Relaxed surfaces of NdNiMg2 (Cmcm)

Miller indices refer to the conventional cell with roughly a = 4.1 Å, b = 10.2 Å, c = 8.2 Å. A slab's termination, or an adsorbate's site, needn't be the most stable one. Unless it was free, the lattice is the bulk crystal's, which may come from another functional.

A (010) slab with H added as an adsorbate (HMg16Nd8Ni8), relaxed in RPBE with the first 18 atoms held:
33
Lattice="8.3951 0 0 0 8.4036 0 0 0 24.541" pbc="T T F"
Nd 0 2.101 6.532
Nd 4.198 2.101 6.532
Mg 2.099 4.764 7.406
Mg 6.296 4.764 7.406
Mg 2.099 7.841 7.406
Mg 6.296 7.841 7.406
Ni 2.099 2.101 8.363
Ni 6.296 2.101 8.363
Ni 0 6.303 8.361
Ni 4.198 6.303 8.361
Mg 0 0.464 9.412
Mg 4.198 0.464 9.412
Mg 0 3.738 9.412
Mg 4.198 3.738 9.412
Nd 2.099 6.303 10.389
Nd 6.296 6.303 10.389
Nd 2.099 2.101 11.652
Nd 6.296 2.101 11.652
Mg 0.042 4.655 12.621
Mg 4.156 4.655 12.621
Mg 4.202 7.937 12.619
Mg 8.391 7.937 12.619
Ni 6.296 6.235 13.439
Ni 2.099 6.326 13.64
Ni 0.006 2.087 13.672
Ni 4.192 2.087 13.672
Mg 2.099 0.541 14.61
Mg 6.296 3.647 14.589
Mg 2.099 3.672 14.646
Mg 6.296 0.594 14.695
Nd 4.364 6.374 15.454
Nd 8.229 6.374 15.454
H 6.296 7.677 16.232

A (010) slab with H added as an adsorbate (HMg16Nd8Ni8), relaxed in RPBE with the first 18 atoms held:
33
Lattice="8.3951 0 0 0 8.4036 0 0 0 24.541" pbc="T T F"
Nd 0 2.101 6.532
Nd 4.198 2.101 6.532
Mg 2.099 4.764 7.406
Mg 6.296 4.764 7.406
Mg 2.099 7.841 7.406
Mg 6.296 7.841 7.406
Ni 2.099 2.101 8.363
Ni 6.296 2.101 8.363
Ni 0 6.303 8.361
Ni 4.198 6.303 8.361
Mg 0 0.464 9.412
Mg 4.198 0.464 9.412
Mg 0 3.738 9.412
Mg 4.198 3.738 9.412
Nd 2.099 6.303 10.389
Nd 6.296 6.303 10.389
Nd 2.099 2.101 11.652
Nd 6.296 2.101 11.652
Mg 0.028 4.676 12.651
Mg 4.17 4.676 12.651
Mg 0.028 7.93 12.651
Mg 4.17 7.93 12.651
Ni 6.296 6.303 13.553
Ni 0.012 2.101 13.68
Ni 4.185 2.101 13.68
Ni 2.099 6.303 13.662
Mg 6.296 0.583 14.586
Mg 6.296 3.619 14.586
Mg 2.099 0.534 14.665
Mg 2.099 3.668 14.665
Nd 4.353 6.303 15.57
Nd 8.24 6.303 15.57
H 6.296 6.303 16.86

A (010) slab with H added as an adsorbate (HMg16Nd8Ni8), relaxed in RPBE with the first 18 atoms held:
33
Lattice="8.3951 0 0 0 8.4036 0 0 0 24.541" pbc="T T F"
Nd 0 2.101 6.532
Nd 4.198 2.101 6.532
Mg 2.099 4.764 7.406
Mg 6.296 4.764 7.406
Mg 2.099 7.841 7.406
Mg 6.296 7.841 7.406
Ni 2.099 2.101 8.363
Ni 6.296 2.101 8.363
Ni 0 6.303 8.361
Ni 4.198 6.303 8.361
Mg 0 0.464 9.412
Mg 4.198 0.464 9.412
Mg 0 3.738 9.412
Mg 4.198 3.738 9.412
Nd 2.099 6.303 10.389
Nd 6.296 6.303 10.389
Nd 2.099 2.101 11.652
Nd 6.296 2.101 11.652
Mg 0.005 4.655 12.654
Mg 4.178 4.678 12.651
Mg 4.178 7.927 12.651
Mg 0.005 7.95 12.654
Ni 4.206 2.101 13.639
Ni 2.085 6.303 13.704
Ni 6.291 6.303 13.674
Ni 0.048 2.101 13.971
Mg 2.112 0.558 14.646
Mg 6.273 0.565 14.621
Mg 2.112 3.643 14.646
Mg 6.273 3.637 14.621
H 0.867 2.101 15.37
Nd 4.19 6.303 15.516
Nd 8.369 6.303 15.496
